Relaxed point defects in Y2Ru2O7 (Fd-3m)

Each is one defect in a periodic cell, named by the atoms that it adds and removes. Nearby atoms may have rearranged, and its site needn't be the most stable one. Unless it was free, the lattice is the bulk crystal's, which may come from another functional.

One interstitial He atom (HeO28Ru8Y8), relaxed in r2SCAN with the lattice free:
45
Lattice="5.0923 5.0916 0.017 5.0746 -5.0739 -0.0009 -0.0161 -0.0178 -10.1624" pbc="T T T"
Y -0.006 -0.013 -10.141
Y 2.567 2.517 -10.106
Ru 7.601 2.513 -10.126
O 3.789 -1.312 -9.289
O 6.335 -0.9 -8.893
O 4.186 1.231 -8.888
O 8.506 1.243 -8.857
O 1.278 1.25 -8.869
O 6.345 3.384 -8.853
O 3.793 3.765 -8.457
Y 5.048 -2.59 -7.604
Y 2.537 -0.031 -7.606
Ru 7.595 -0.04 -7.603
Ru 5.074 2.508 -7.599
O 6.335 1.233 -6.732
O 6.727 -1.316 -6.364
O 3.787 1.608 -6.359
O 3.785 -1.317 -6.334
O 8.869 0.847 -6.323
O 5.929 3.767 -6.32
O 1.242 1.211 -5.945
Y 5.046 -0.036 -5.056
Ru 2.504 2.491 -5.089
Y 7.609 2.488 -5.061
Ru 5.064 5.025 -5.053
O 3.779 3.756 -4.192
O 6.261 -1.725 -3.869
O 3.4 1.17 -3.859
O 4.149 -3.863 -3.798
O 1.234 -0.935 -3.797
O 6.332 1.229 -3.776
O 3.769 -1.327 -3.394
Ru 5.05 -2.578 -2.54
Ru 2.508 -0.06 -2.536
Y 7.639 0.013 -2.491
Y 5.083 2.513 -2.501
He 2.62 2.606 -2.438
O 1.201 1.177 -1.671
O 3.776 -3.451 -1.258
O 1.665 -1.324 -1.259
O 5.943 -1.307 -1.278
O 3.79 0.863 -1.272
O 3.869 3.84 -1.193
O 6.345 1.246 -0.845
Ru 5.078 -0.034 0.001
